Relaxed surfaces of RuSb2 (Pnnm)

Miller indices refer to the conventional cell with roughly a = 5.9 Å, b = 6.7 Å, c = 3.2 Å. A slab's termination, or an adsorbate's site, needn't be the most stable one. Unless it was free, the lattice is the bulk crystal's, which may come from another functional.

A (101) slab (6 Ru and 12 Sb atoms), relaxed in RPBE:
18
Lattice="6.7883 0 0 0 6.8729 0 0 0 21.1909" pbc="T T F"
Sb 4.401 2.509 7.278
Sb 5.781 5.945 7.278
Ru 6.703 1.465 7.898
Ru 3.479 4.902 7.898
Sb 2.413 0.435 8.103
Sb 0.981 3.872 8.103
Sb 5.789 0.637 10.154
Sb 4.393 4.073 10.154
Ru 0 3.072 10.595
Ru 3.394 6.508 10.595
Sb 2.395 2.071 11.036
Sb 0.999 5.507 11.036
Sb 5.808 2.272 13.088
Sb 4.375 5.708 13.088
Ru 3.309 1.242 13.293
Ru 0.085 4.679 13.293
Sb 1.007 0.198 13.913
Sb 2.387 3.635 13.913

A (101) slab with H added as an adsorbate (1 H, 6 Ru and 12 Sb atoms), relaxed in RPBE with the first 10 atoms held:
19
Lattice="6.7883 0 0 0 6.8729 0 0 0 21.1909" pbc="T T F"
Sb 4.401 2.509 6.028
Sb 5.781 5.945 6.028
Ru 6.703 1.465 6.648
Ru 3.479 4.902 6.648
Sb 2.413 0.435 6.853
Sb 0.981 3.872 6.853
Sb 5.789 0.637 8.904
Sb 4.393 4.073 8.904
Ru 0 3.072 9.345
Ru 3.394 6.508 9.345
Sb 2.402 2.078 9.764
Sb 0.997 5.505 9.768
Sb 5.855 2.208 11.832
Sb 4.425 5.657 11.885
Ru 0.117 4.626 12.038
Ru 3.389 1.145 12.123
Sb 2.423 3.563 12.545
Sb 1.051 0.129 12.629
H 3.931 1.03 13.659

A (101) slab with H added as an adsorbate (1 H, 6 Ru and 12 Sb atoms), relaxed in RPBE with the first 10 atoms held:
19
Lattice="6.7883 0 0 0 6.8729 0 0 0 21.1909" pbc="T T F"
Sb 4.401 2.509 6.028
Sb 5.781 5.945 6.028
Ru 6.703 1.465 6.648
Ru 3.479 4.902 6.648
Sb 2.413 0.435 6.853
Sb 0.981 3.872 6.853
Sb 5.789 0.637 8.904
Sb 4.393 4.073 8.904
Ru 0 3.072 9.345
Ru 3.394 6.508 9.345
Sb 2.401 2.071 9.795
Sb 0.998 5.499 9.784
Sb 5.822 2.303 11.807
Sb 4.352 5.753 11.849
Ru 3.338 1.322 12.047
Ru 0.075 4.722 12.034
Sb 2.385 3.69 12.703
Sb 0.978 0.285 12.794
H 0.63 0.452 14.49
